Relaxed point defects in AgCdAlTe3 (Cm)

Each is one defect in a periodic cell, named by the atoms that it adds and removes. Nearby atoms may have rearranged, and its site needn't be the most stable one. Unless it was free, the lattice is the bulk crystal's, which may come from another functional.

Ag in place of one Te atom (Ag9Al8Cd8Te23, charge +2, atomic moments summing to 0.5 μB), relaxed in r2SCAN+rVV10:
48
Lattice="2.7612 8.8541 -5.8119 2.7612 -8.8541 -5.8119 -12.0668 0 -5.7275" pbc="T T T"
Te -7.191 -2.091 -15.935
Cd -3.352 0.099 -15.615
Te -3.355 -2.151 -13.994
Al -5.969 -2.167 -13.674
Al -5.915 2.234 -13.723
Te -6.651 4.481 -12.414
Te -6.605 -4.375 -12.292
Te -6.588 0.057 -12.297
Al 2.405 0.141 -12.324
Ag -1.861 2.267 -11.577
Ag -9.242 -4.413 -11.523
Ag -9.247 4.54 -11.503
Ag -1.833 -2.196 -11.436
Te -9.898 -2.136 -10.19
Te -9.884 2.273 -10.155
Te -9.971 -6.631 -10.134
Te -2.574 -4.498 -10.077
Te -2.52 0.062 -10.12
Te -2.551 4.532 -10.12
Cd -5.48 4.457 -9.92
Cd -5.359 -4.327 -9.758
Cd -5.272 0.058 -9.804
Cd 2.117 -2.241 -9.677
Cd 2.074 2.342 -9.747
Te 1.348 0.061 -8.265
Te -6.065 -6.546 -8.161
Te -6.131 -2.094 -8.224
Te -6.119 2.242 -8.236
Te 1.404 4.511 -8.151
Te 1.365 -4.416 -8.141
Al -1.209 -4.381 -7.872
Al -8.713 -2.147 -7.931
Al -1.212 0.032 -7.904
Al -8.71 2.301 -7.888
Al -1.161 4.489 -7.88
Ag -3.881 4.897 -7.591
Te -9.579 0.066 -6.635
Te -1.957 -6.516 -6.484
Te -1.836 -2.163 -6.494
Te -1.798 2.247 -6.493
Te -1.851 6.677 -6.444
Ag -4.476 -2.546 -6.155
Ag -4.457 2.589 -6.107
Ag 2.799 0.079 -5.938
Cd -0.534 -2.247 -3.953
Cd -0.525 2.359 -3.934
Te -1.672 0.059 -2.85
Ag -0.376 0.077 -0.358

Ag in place of one Te atom (Ag9Al8Cd8Te23, charge -2, atomic moments summing to 0.5 μB), relaxed in r2SCAN+rVV10:
48
Lattice="2.7612 8.8541 -5.8119 2.7612 -8.8541 -5.8119 -12.0668 0 -5.7275" pbc="T T T"
Cd -2.651 -0.004 -15.411
Te -3.644 -2.213 -13.929
Te -3.602 2.23 -13.936
Al -6.471 -2.092 -13.35
Al -6.39 2.098 -13.316
Ag -5.002 -0.008 -12.457
Ag -7.708 0.001 -12.367
Te -6.698 -4.579 -12.237
Te -6.675 4.578 -12.224
Ag -2.034 -2.151 -11.652
Ag 5.466 0.004 -11.568
Ag -2.021 2.164 -11.644
Te -9.828 -1.956 -10.177
Te -9.807 1.944 -10.18
Te -2.576 -4.431 -10.113
Te -2.58 4.442 -10.112
Te -9.977 6.557 -10.075
Te -9.958 -6.573 -10.028
Te -2.582 0.006 -9.992
Cd 2.106 -2.142 -9.767
Cd -5.53 0.031 -9.812
Cd 2.116 2.13 -9.759
Cd -5.374 -4.481 -9.718
Cd -5.371 4.498 -9.694
Te 1.327 -4.43 -8.23
Te -6.122 -2.217 -8.175
Te 1.318 4.414 -8.232
Te -6.122 2.244 -8.146
Te 1.594 -0.009 -7.978
Al -1.267 -4.448 -7.882
Al -8.732 -2.171 -7.854
Al -1.064 0.001 -7.883
Al -1.273 4.447 -7.88
Al -8.733 2.172 -7.847
Te -2.024 -6.654 -6.471
Te -1.879 -2.216 -6.459
Te -1.878 2.215 -6.457
Te -2.034 6.656 -6.476
Te -9.389 -0.002 -6.399
Ag 2.685 -4.318 -5.766
Ag -4.604 -2.2 -5.827
Ag -4.598 2.201 -5.807
Ag 2.701 4.3 -5.782
Te -5.382 -0.003 -4.301
Cd -0.501 -2.218 -3.927
Cd -0.484 2.209 -3.935
Te -1.464 0.001 -2.391
Al -4.063 0.001 -2.082

Ag in place of one Te atom (Ag9Al8Cd8Te23, charge -4, atomic moments summing to 0.5 μB), relaxed in r2SCAN+rVV10:
48
Lattice="2.7612 8.8541 -5.8119 2.7612 -8.8541 -5.8119 -12.0668 0 -5.7275" pbc="T T T"
Cd -2.622 -0.001 -15.419
Te -3.505 -2.295 -14.042
Te -3.516 2.288 -14.042
Al -6.259 -1.95 -13.458
Al -6.274 1.95 -13.46
Ag -7.615 -0.002 -12.403
Te -6.669 -4.409 -12.269
Ag -4.898 0.005 -12.273
Te -6.661 4.41 -12.264
Ag -2.041 -2.062 -11.659
Ag -2.034 2.064 -11.67
Ag 5.45 0.001 -11.633
Te -9.923 -6.536 -10.136
Te -2.547 -4.375 -10.087
Te -9.893 -1.965 -10.066
Te -3.031 0.007 -10.093
Te -9.891 1.967 -10.069
Te -2.536 4.371 -10.085
Te -9.922 6.542 -10.132
Cd -6.25 -0.009 -9.93
Cd -5.357 -4.369 -9.745
Cd 2.182 -2.076 -9.69
Cd 2.183 2.076 -9.682
Cd -5.344 4.364 -9.743
Al -0.94 0.002 -8.318
Te 1.286 -4.38 -8.2
Te 1.292 4.384 -8.193
Te -6.154 -2.22 -8.061
Te -6.153 2.214 -8.066
Al -1.31 -4.417 -7.81
Al -8.756 -2.244 -7.761
Te 1.877 -0.005 -7.812
Al -8.755 2.246 -7.764
Al -1.305 4.419 -7.807
Te -1.885 -2.193 -6.484
Te -1.883 2.195 -6.484
Te -2.012 -6.675 -6.409
Te -9.391 0.002 -6.379
Te -2.015 6.679 -6.412
Ag 2.726 -4.23 -5.778
Ag -4.567 2.247 -5.752
Ag 2.738 4.238 -5.769
Ag -4.567 -2.244 -5.744
Te -5.345 0.003 -4.279
Cd -0.57 -2.283 -3.95
Cd -0.569 2.283 -3.95
Te -1.487 0.001 -2.436
Al -4.063 0.002 -2.039

Ag in place of one Al atom (Ag9Al7Cd8Te24, charge -2), relaxed in r2SCAN+rVV10:
48
Lattice="2.7612 8.8541 -5.8119 2.7612 -8.8541 -5.8119 -12.0668 0 -5.7275" pbc="T T T"
Te -7.243 -2.182 -15.85
Te -7.244 2.181 -15.849
Te -3.357 2.162 -13.952
Te -3.356 -2.169 -13.947
Al -5.937 -2.218 -13.646
Al -5.937 2.213 -13.646
Te -6.578 -4.466 -12.26
Te -6.581 4.46 -12.259
Te -6.607 -0.002 -12.224
Ag -9.264 -4.512 -11.572
Ag -1.89 -2.28 -11.565
Ag -1.901 2.276 -11.569
Ag -9.268 4.51 -11.572
Te -2.553 -4.476 -10.066
Te -9.932 -2.259 -10.13
Te -2.523 -0.003 -10.123
Te -9.93 2.256 -10.129
Te -2.556 4.47 -10.065
Cd 2.026 -2.302 -9.751
Cd 2.024 2.294 -9.75
Cd -5.303 -4.502 -9.698
Cd -5.273 -0.003 -9.695
Cd -5.306 4.498 -9.697
Te 1.292 -4.485 -8.166
Te -6.1 -2.248 -8.215
Te 1.307 -0.004 -8.24
Te -6.098 2.242 -8.215
Te 1.289 4.479 -8.166
Al -8.682 -2.199 -7.888
Al -1.275 -0.002 -7.861
Al -8.681 2.191 -7.887
Al -1.306 -4.437 -7.794
Al -1.309 4.432 -7.792
Te -1.939 -2.187 -6.458
Te -9.354 -0.005 -6.476
Te -1.941 2.181 -6.457
Te -2.003 -6.524 -6.405
Te -1.995 6.526 -6.408
Ag 2.747 -0.002 -5.864
Ag -4.653 -2.203 -5.84
Ag -12.038 0.001 -5.771
Ag -4.657 2.195 -5.838
Te -5.314 -0.005 -4.4
Cd -7.979 -0.005 -3.958
Cd -0.632 -2.141 -3.897
Cd -0.629 2.132 -3.899
Te -1.39 -0.003 -2.369
Ag -4.101 0.006 -1.975

Ag in place of one Al atom (Ag9Al7Cd8Te24, charge -1, atomic moments summing to 0.7 μB), relaxed in r2SCAN+rVV10:
48
Lattice="2.7612 8.8541 -5.8119 2.7612 -8.8541 -5.8119 -12.0668 0 -5.7275" pbc="T T T"
Te -7.237 -2.187 -15.864
Te -7.234 2.188 -15.861
Te -3.348 2.165 -13.957
Te -3.352 -2.185 -13.948
Al -5.943 -2.212 -13.656
Al -5.938 2.201 -13.653
Ag 1.413 0.014 -13.559
Te -6.581 -4.454 -12.265
Te -6.576 4.442 -12.259
Te -6.613 -0.005 -12.235
Ag -9.26 -4.498 -11.568
Ag -1.904 -2.292 -11.559
Ag -1.908 2.28 -11.568
Ag -9.258 4.499 -11.564
Te -2.548 -4.527 -10.068
Te -9.942 -2.252 -10.128
Te -2.535 -0.003 -10.13
Te -9.936 2.25 -10.13
Te -2.546 4.518 -10.08
Cd -5.315 -4.495 -9.708
Cd 2.042 -2.292 -9.737
Cd -5.288 -0.011 -9.716
Cd 2.05 2.29 -9.723
Cd -5.311 4.478 -9.701
Te 1.303 -4.483 -8.166
Te -6.111 -2.243 -8.218
Te 1.314 -0.003 -8.232
Te -6.108 2.22 -8.212
Te 1.303 4.484 -8.161
Al -8.7 -2.208 -7.883
Al -1.264 0.001 -7.876
Al -8.699 2.196 -7.883
Al -1.283 -4.447 -7.786
Al -1.286 4.452 -7.795
Te -1.937 -2.184 -6.472
Te -9.366 -0.005 -6.475
Te -1.931 2.19 -6.474
Te -1.998 -6.518 -6.374
Te -2.003 6.53 -6.393
Ag -4.655 -2.179 -5.863
Ag 2.75 -0.003 -5.859
Ag -4.646 2.184 -5.86
Ag -12.043 0.003 -5.764
Te -5.305 -0.001 -4.364
Cd -8.012 -0.018 -3.954
Cd -0.633 -2.142 -3.899
Cd -0.629 2.139 -3.901
Te -1.397 0 -2.37

Cd in place of one Te atom (Ag8Al8Cd9Te23, charge +2), loosely relaxed in r2SCAN+rVV10:
48
Lattice="2.7612 8.8541 -5.8119 2.7612 -8.8541 -5.8119 -12.0668 0 -5.7275" pbc="T T T"
Ag -6.342 0 -17.154
Te -7.204 -2.239 -15.856
Te -7.205 2.236 -15.853
Cd -3.634 -0.009 -15.487
Te -3.385 -2.247 -13.889
Te -3.385 2.237 -13.899
Al -5.99 -2.263 -13.585
Al -5.987 2.256 -13.584
Te -6.645 -0.002 -12.251
Te -6.668 -4.462 -12.212
Te -6.664 4.454 -12.21
Ag -1.89 -2.268 -11.528
Ag -1.892 2.257 -11.542
Te -2.597 -4.51 -10.07
Te -9.962 -2.226 -10.107
Te -2.555 -0.002 -10.122
Te -9.961 2.221 -10.108
Te -2.593 4.498 -10.077
Cd 2.098 -2.18 -9.771
Cd -5.314 -0.004 -9.767
Cd 2.098 2.175 -9.766
Cd -5.37 -4.458 -9.708
Cd -5.367 4.452 -9.705
Te 1.297 -4.395 -8.228
Te -6.121 -2.194 -8.192
Te 1.308 -0.003 -8.203
Te -6.121 2.187 -8.191
Te 1.3 4.396 -8.229
Al -1.266 -4.452 -7.858
Al -8.709 -2.291 -7.875
Al -1.267 0 -7.905
Al -8.709 2.283 -7.875
Al -1.262 4.45 -7.865
Te -9.3 -0.005 -6.596
Te -1.987 -6.67 -6.506
Te -1.989 6.665 -6.51
Te -1.86 -2.186 -6.419
Te -1.859 2.187 -6.424
Ag -4.524 -2.487 -6.028
Ag -4.524 2.484 -6.029
Ag 2.708 -4.441 -5.861
Ag 2.713 4.435 -5.862
Ag 2.757 -0.003 -5.846
Cd -4.464 0 -4.633
Cd -0.612 -2.194 -3.818
Cd -0.612 2.197 -3.822
Te -1.317 0.002 -2.205
Al -3.892 -0.001 -1.981

Cd in place of one Te atom (Ag8Al8Cd9Te23, charge -4), relaxed in r2SCAN+rVV10:
48
Lattice="2.7612 8.8541 -5.8119 2.7612 -8.8541 -5.8119 -12.0668 0 -5.7275" pbc="T T T"
Al -5.939 -2.063 -13.721
Al -5.95 2.062 -13.728
Cd -6.97 -0.001 -12.635
Te -6.55 -4.31 -12.242
Te -6.54 4.31 -12.242
Ag -1.967 -1.995 -11.557
Ag 5.493 -0.002 -11.612
Ag -1.968 1.999 -11.579
Ag -8.885 0.009 -10.742
Te -9.838 -6.454 -10.29
Te -9.831 6.454 -10.284
Te -3.261 0.01 -10.178
Te -2.522 -4.36 -10.077
Te -2.511 4.359 -10.078
Cd -6.177 -0.002 -10.039
Te -10.064 -2.305 -9.881
Te -10.072 2.313 -9.876
Cd -5.311 -4.287 -9.692
Cd 2.318 -2.031 -9.666
Cd 2.312 2.034 -9.659
Cd -5.299 4.291 -9.69
Al -0.955 -0.009 -8.717
Te 1.231 -4.323 -8.278
Te 1.239 4.332 -8.273
Te -6.058 -6.567 -8.237
Te -6.049 6.565 -8.226
Te -6.133 -2.172 -8.025
Te -6.136 2.178 -8.028
Al -1.34 -4.396 -7.777
Te 2.071 -0.003 -7.759
Al -1.334 4.398 -7.775
Al -8.707 -2.293 -7.672
Al -8.709 2.294 -7.67
Te -1.896 -2.138 -6.561
Te -1.894 2.14 -6.561
Te -1.965 -6.681 -6.365
Te -9.367 -0.001 -6.383
Te -1.964 6.685 -6.366
Ag 2.822 -4.194 -6.025
Ag 2.833 4.196 -6.021
Ag -4.54 -2.27 -5.733
Ag -4.538 2.277 -5.74
Te -5.261 0.005 -4.284
Cd -0.793 -2.266 -3.981
Cd -0.802 2.271 -3.978
Cd -8.05 -0.002 -3.851
Te -1.485 0.001 -2.404
Al -4.063 0.002 -2.008

Cd in place of one Te atom (Ag8Al8Cd9Te23, charge +1, atomic moments summing to 0.4 μB), relaxed in r2SCAN+rVV10:
48
Lattice="2.7612 8.8541 -5.8119 2.7612 -8.8541 -5.8119 -12.0668 0 -5.7275" pbc="T T T"
Ag -6.295 -0.001 -17.203
Te -7.19 -2.214 -15.843
Te -7.188 2.209 -15.84
Cd -3.591 -0.008 -15.47
Te -3.353 -2.247 -13.871
Te -3.349 2.234 -13.876
Al -5.961 -2.262 -13.587
Al -5.956 2.251 -13.586
Te -6.658 -4.476 -12.231
Te -6.615 -0.005 -12.24
Te -6.651 4.463 -12.229
Ag -1.839 -2.287 -11.499
Ag -1.848 2.28 -11.499
Te -2.54 -4.558 -10.08
Te -2.531 -0.005 -10.116
Te -2.541 4.555 -10.083
Cd -5.306 -4.505 -9.75
Cd 2.101 -2.217 -9.729
Cd -5.286 -0.008 -9.741
Cd 2.104 2.216 -9.724
Cd -5.307 4.489 -9.74
Te -6.124 -2.253 -8.275
Te -6.123 2.234 -8.266
Te 1.312 -4.441 -8.205
Te 1.314 -0.001 -8.2
Te 1.315 4.444 -8.205
Al -8.701 -2.293 -7.914
Al -1.265 -0.001 -7.881
Al -8.701 2.279 -7.912
Al -1.259 -4.457 -7.828
Al -1.256 4.46 -7.833
Te -9.23 -0.009 -6.588
Te -1.948 -6.633 -6.436
Te -1.885 -2.199 -6.443
Te -1.879 2.203 -6.447
Te -1.944 6.64 -6.445
Ag -4.581 -2.36 -6.049
Ag -4.573 2.358 -6.045
Ag 2.777 -0.002 -5.853
Ag 2.719 -4.454 -5.833
Ag 2.726 4.45 -5.835
Cd -4.948 -0.005 -4.597
Te 2.073 -2.218 -4.393
Te 2.078 2.215 -4.393
Cd -0.657 -2.139 -3.839
Cd -0.654 2.146 -3.844
Te -1.372 0.005 -2.189
Al -4.007 0.008 -2.071

Cd in place of one Te atom (Ag8Al8Cd9Te23, charge -3, atomic moments summing to 0.4 μB), relaxed in r2SCAN+rVV10:
48
Lattice="2.7612 8.8541 -5.8119 2.7612 -8.8541 -5.8119 -12.0668 0 -5.7275" pbc="T T T"
Al -5.995 -2.114 -13.717
Al -5.996 2.115 -13.724
Cd -6.697 0.003 -12.523
Te -6.572 -4.363 -12.257
Te -6.561 4.363 -12.254
Ag -1.972 -2.01 -11.606
Ag 5.512 -0.003 -11.606
Ag -1.963 2.018 -11.625
Ag -8.751 0 -10.79
Te -2.511 -4.345 -10.114
Te -2.508 4.339 -10.109
Te -9.989 -2.287 -9.958
Te -3.007 0.012 -10.047
Te -9.986 2.286 -9.958
Cd -6.075 -0.006 -9.895
Cd -5.3 -4.328 -9.723
Cd 2.207 -2.037 -9.729
Cd 2.21 2.045 -9.718
Cd -5.296 4.332 -9.715
Te 1.258 -4.337 -8.298
Te 1.264 4.347 -8.291
Te -6.097 -6.567 -8.241
Al -1.135 0.003 -8.189
Te -6.096 6.571 -8.234
Te -6.105 -2.223 -8.022
Te -6.106 2.221 -8.028
Te 1.607 -0.002 -7.881
Al -1.31 -4.405 -7.84
Al -1.305 4.41 -7.836
Al -8.688 -2.275 -7.709
Al -8.688 2.274 -7.708
Te -1.897 -2.164 -6.508
Te -1.888 2.167 -6.504
Te -1.976 -6.67 -6.441
Te -9.365 0 -6.413
Te -1.981 6.677 -6.446
Ag 2.809 -4.28 -6.023
Ag 2.822 4.286 -6.016
Ag -4.561 -2.263 -5.714
Ag -4.554 2.262 -5.733
Te 2.14 -6.494 -4.537
Te 2.14 6.493 -4.531
Te -5.303 0.005 -4.311
Cd -0.684 -2.244 -3.938
Cd -8.096 0.001 -3.851
Cd -0.68 2.246 -3.928
Te -1.464 0 -2.402
Al -4.053 0.004 -2.07

Cd in place of one Al atom (Ag8Al7Cd9Te24, charge -1), relaxed in r2SCAN+rVV10:
48
Lattice="2.7612 8.8541 -5.8119 2.7612 -8.8541 -5.8119 -12.0668 0 -5.7275" pbc="T T T"
Te -7.225 -2.2 -15.856
Te -7.227 2.201 -15.855
Te -3.36 2.183 -13.95
Te -3.359 -2.189 -13.944
Al -5.941 -2.216 -13.636
Al -5.941 2.212 -13.636
Te -6.586 -4.456 -12.254
Te -6.587 4.451 -12.252
Te -6.607 -0.002 -12.226
Ag -9.265 -4.483 -11.569
Ag -1.91 -2.257 -11.57
Ag -1.915 2.258 -11.577
Ag -9.268 4.481 -11.567
Te -2.558 -4.463 -10.075
Te -9.936 -2.247 -10.114
Te -2.537 0 -10.12
Te -9.934 2.242 -10.114
Te -2.561 4.459 -10.075
Cd -5.315 -4.481 -9.702
Cd 2.069 -2.275 -9.726
Cd -5.291 -0.004 -9.694
Cd 2.067 2.265 -9.722
Cd -5.317 4.477 -9.7
Te 1.299 -4.471 -8.17
Te -6.107 -2.242 -8.203
Te 1.31 -0.005 -8.222
Te -6.103 2.235 -8.203
Te 1.296 4.461 -8.167
Al -8.688 -2.208 -7.87
Al -1.274 -0.003 -7.872
Al -8.684 2.201 -7.87
Al -1.294 -4.412 -7.824
Al -1.297 4.407 -7.823
Te -1.941 -2.187 -6.461
Te -9.357 -0.003 -6.468
Te -1.941 2.18 -6.46
Te -2 -6.496 -6.385
Te -1.999 6.496 -6.388
Ag 2.758 -0.002 -5.853
Ag -4.641 -2.236 -5.844
Ag -4.641 2.231 -5.841
Ag -12.022 0.002 -5.716
Te -5.393 -0.003 -4.472
Cd -0.629 -2.193 -3.921
Cd -8.07 -0.006 -3.92
Cd -0.627 2.181 -3.921
Te -1.309 -0.005 -2.375
Cd -4.074 0.002 -2.066

Al in place of one Te atom (Ag8Al9Cd8Te23, charge +3), relaxed in r2SCAN+rVV10:
48
Lattice="2.7612 8.8541 -5.8119 2.7612 -8.8541 -5.8119 -12.0668 0 -5.7275" pbc="T T T"
Ag -5.786 0.01 -16.666
Al -5.939 -2.137 -13.737
Al -5.933 2.132 -13.739
Al 1.577 -0.004 -13.212
Te -6.594 -4.36 -12.353
Te -6.576 4.357 -12.352
Te -6.614 -0.001 -12.308
Ag -2.153 -2.248 -11.728
Ag -2.152 2.253 -11.73
Ag -9.225 4.364 -11.661
Ag -9.245 -4.364 -11.65
Al 3.724 -0.001 -11.573
Te -2.622 -4.484 -10.236
Te -2.581 0.003 -10.241
Te -2.618 4.481 -10.228
Te -9.858 -2.166 -10.13
Te -9.848 2.173 -10.129
Cd -5.353 -4.373 -9.757
Cd 1.783 -2.385 -9.734
Cd -5.31 0.001 -9.744
Cd 1.772 2.381 -9.739
Cd -5.349 4.369 -9.748
Te -6.14 -6.688 -8.379
Te -6.147 6.682 -8.374
Te 1.307 -0.001 -8.315
Te 1.226 -4.634 -8.174
Te -6.057 -2.194 -8.173
Te -6.052 2.191 -8.162
Te 1.229 4.63 -8.176
Al -1.399 -4.461 -7.998
Al -1.29 -0.001 -8.027
Al -1.395 4.457 -7.991
Al -8.624 -2.263 -7.855
Al -8.62 2.264 -7.852
Te -1.985 -2.204 -6.633
Te -1.981 2.2 -6.628
Te -2.182 -6.532 -6.461
Te -2.181 6.527 -6.453
Te -9.027 0 -6.417
Ag 2.768 0.002 -5.994
Ag -4.634 -2.149 -5.81
Ag -4.629 2.137 -5.793
Te 1.912 -6.6 -4.462
Te 1.921 6.601 -4.474
Cd -0.478 -2.594 -4.342
Cd -0.471 2.59 -4.336
Te -4.781 -0.009 -4.073
Cd -7.581 -0.006 -3.854

Al in place of one Te atom (Ag8Al9Cd8Te23, charge -3), relaxed in r2SCAN+rVV10:
48
Lattice="2.7612 8.8541 -5.8119 2.7612 -8.8541 -5.8119 -12.0668 0 -5.7275" pbc="T T T"
Al -5.95 -2.059 -13.658
Al -5.958 2.06 -13.662
Al -6.854 0 -12.551
Te -6.556 -4.349 -12.244
Te -6.545 4.351 -12.241
Ag -1.947 -2.045 -11.565
Ag 5.498 -0.001 -11.583
Ag -1.944 2.054 -11.578
Ag -8.874 0.006 -11.143
Te -9.89 -6.496 -10.205
Te -9.882 6.495 -10.201
Te -2.525 -4.384 -10.099
Cd -6.008 -0.001 -10.123
Te -3.031 0.009 -10.089
Te -2.517 4.385 -10.098
Te -10.002 -2.227 -9.95
Te -10.006 2.231 -9.948
Cd -5.315 -4.322 -9.682
Cd 2.243 -2.08 -9.686
Cd 2.236 2.079 -9.679
Cd -5.305 4.323 -9.679
Te 1.268 -4.364 -8.253
Al -1.116 -0.002 -8.29
Te -6.078 -6.576 -8.204
Te 1.275 4.368 -8.247
Te -6.071 6.577 -8.201
Te -6.12 -2.137 -8.096
Te -6.121 2.139 -8.098
Te 1.608 -0.004 -7.884
Al -1.311 -4.411 -7.824
Al -1.305 4.414 -7.822
Al -8.687 -2.266 -7.72
Al -8.688 2.269 -7.72
Te -1.903 -2.161 -6.524
Te -1.901 2.164 -6.525
Te -1.961 -6.667 -6.403
Te -9.369 0.002 -6.382
Te -1.962 6.67 -6.403
Ag 2.818 -4.266 -5.958
Ag 2.83 4.265 -5.954
Ag -4.583 -2.24 -5.775
Ag -4.581 2.247 -5.781
Te -5.282 0.005 -4.289
Cd -0.71 -2.24 -3.951
Cd -0.715 2.241 -3.949
Cd -8.065 0.001 -3.833
Te -1.466 0 -2.382
Al -4.051 0.001 -2.031

Al in place of one Te atom (Ag8Al9Cd8Te23, charge +2, atomic moments summing to 0.4 μB), relaxed in r2SCAN+rVV10:
48
Lattice="2.7612 8.8541 -5.8119 2.7612 -8.8541 -5.8119 -12.0668 0 -5.7275" pbc="T T T"
Ag -6.021 0.011 -16.829
Al -5.918 -2.173 -13.731
Al -5.913 2.177 -13.729
Te -6.575 -4.374 -12.32
Te -6.594 0.001 -12.328
Te -6.56 4.377 -12.308
Ag -9.23 -4.314 -11.668
Ag -2.013 -2.229 -11.695
Ag -2.012 2.22 -11.701
Ag -9.219 4.324 -11.67
Al 3.45 0.004 -11.473
Te -2.592 -4.454 -10.22
Te -2.563 -0.002 -10.198
Te -2.583 4.439 -10.213
Te -9.904 -2.149 -10.111
Te -9.893 2.158 -10.113
Cd 1.882 -2.277 -9.796
Cd -5.309 0.002 -9.763
Cd 1.875 2.269 -9.8
Cd -5.326 -4.397 -9.732
Cd -5.315 4.402 -9.718
Te -6.111 -6.672 -8.302
Te -6.117 6.673 -8.293
Te 1.25 -4.521 -8.196
Te -6.089 -2.193 -8.199
Te 1.279 -0.004 -8.243
Te -6.083 2.194 -8.193
Te 1.251 4.516 -8.196
Al -1.373 -4.452 -7.973
Al -1.307 -0.003 -7.961
Al -1.371 4.446 -7.962
Al -8.655 -2.253 -7.85
Al -8.649 2.253 -7.85
Te -2.006 -2.214 -6.584
Te -2.004 2.204 -6.579
Te -2.08 -6.588 -6.535
Te -2.08 6.583 -6.527
Te -9.156 0 -6.44
Ag 2.802 0.001 -5.977
Ag -4.68 -2.177 -5.834
Ag -4.678 2.153 -5.822
Te 2.008 -6.523 -4.437
Te 2.011 6.534 -4.445
Cd -0.531 -2.56 -4.256
Cd -0.522 2.557 -4.254
Te -4.988 -0.015 -4.191
Cd -7.755 -0.005 -3.887
Al -3.743 -0.005 -1.878

Al in place of one Te atom (Ag8Al9Cd8Te23, charge -2, atomic moments summing to 0.4 μB), relaxed in r2SCAN+rVV10:
48
Lattice="2.7612 8.8541 -5.8119 2.7612 -8.8541 -5.8119 -12.0668 0 -5.7275" pbc="T T T"
Ag -6.552 0 -17.327
Al -5.972 -2.108 -13.664
Al -5.972 2.109 -13.664
Al -6.626 0.001 -12.455
Te -6.579 -4.388 -12.252
Te -6.575 4.389 -12.25
Ag -1.932 -2.053 -11.593
Ag -1.929 2.057 -11.601
Ag -8.804 -0.003 -11.175
Te -9.933 -6.534 -10.181
Te -9.933 6.535 -10.181
Te -2.524 -4.368 -10.124
Te -2.523 4.368 -10.121
Te -9.96 -2.223 -10.001
Te -2.882 0.006 -10.029
Te -9.958 2.221 -10.004
Cd -6.034 0.002 -9.933
Cd -5.308 -4.356 -9.709
Cd 2.176 -2.097 -9.723
Cd 2.176 2.099 -9.716
Cd -5.306 4.36 -9.706
Te 1.289 -4.381 -8.261
Te 1.29 4.386 -8.26
Te -6.094 -6.581 -8.202
Te -6.094 6.586 -8.2
Te -6.106 -2.188 -8.081
Te -6.106 2.193 -8.078
Al -1.24 0.001 -8.046
Te 1.418 -0.002 -7.981
Al -1.291 -4.427 -7.867
Al -1.289 4.43 -7.865
Al -8.686 -2.253 -7.745
Al -8.686 2.255 -7.747
Te -1.92 -2.192 -6.5
Te -1.911 2.194 -6.498
Te -1.963 -6.661 -6.446
Te -9.366 0.002 -6.401
Te -1.966 6.666 -6.449
Ag 2.802 -4.322 -5.943
Ag 2.806 4.324 -5.943
Ag -4.588 2.241 -5.754
Ag -4.597 -2.238 -5.749
Te -5.302 0.004 -4.3
Cd -0.662 -2.219 -3.943
Cd -0.657 2.223 -3.937
Cd -8.084 0.002 -3.841
Te -1.453 0.001 -2.387
Al -4.043 0.002 -2.062

Al in place of one Ag atom (Ag7Al9Cd8Te24, charge +2), relaxed in r2SCAN+rVV10:
48
Lattice="2.7612 8.8541 -5.8119 2.7612 -8.8541 -5.8119 -12.0668 0 -5.7275" pbc="T T T"
Te -3.298 -2.246 -13.99
Te -3.301 2.239 -13.997
Al -5.859 -2.153 -13.647
Al -5.861 2.15 -13.649
Te -6.608 -4.352 -12.271
Te -6.609 4.348 -12.271
Te -6.597 -0.001 -12.24
Ag -1.877 -2.21 -11.595
Al 5.491 -0.002 -11.601
Ag -1.882 2.209 -11.604
Ag -9.283 -0.001 -11.547
Te -9.945 -6.695 -10.148
Te -2.569 -4.411 -10.114
Te -9.967 -2.235 -10.092
Te -2.555 0.001 -10.12
Te -9.962 2.233 -10.092
Te -2.569 4.405 -10.112
Te -9.942 6.692 -10.147
Cd 2.022 -2.177 -9.775
Cd 2.019 2.169 -9.773
Cd -5.321 -4.348 -9.696
Cd -5.301 -0.002 -9.671
Cd -5.321 4.345 -9.695
Te 1.308 -4.403 -8.215
Te 1.32 -0.004 -8.17
Te 1.308 4.399 -8.217
Te -6.149 -2.179 -8.1
Te -6.148 2.176 -8.1
Al -1.291 -4.39 -7.888
Al -1.288 -0.003 -7.881
Al -1.291 4.383 -7.887
Al -8.732 -2.296 -7.847
Al -8.73 2.293 -7.846
Te -1.961 -6.62 -6.492
Te -1.963 -2.198 -6.458
Te -1.958 2.191 -6.455
Te -1.959 6.616 -6.493
Te -9.477 -0.002 -6.385
Ag 2.78 -4.424 -5.88
Ag 2.779 4.422 -5.884
Ag -4.642 -2.241 -5.772
Ag -4.636 2.238 -5.775
Te -5.248 0 -4.298
Cd -0.647 -2.27 -3.948
Cd -0.64 2.266 -3.943
Cd -8.007 -0.005 -3.829
Te -1.393 -0.001 -2.287
Al -4.077 -0.001 -2.004
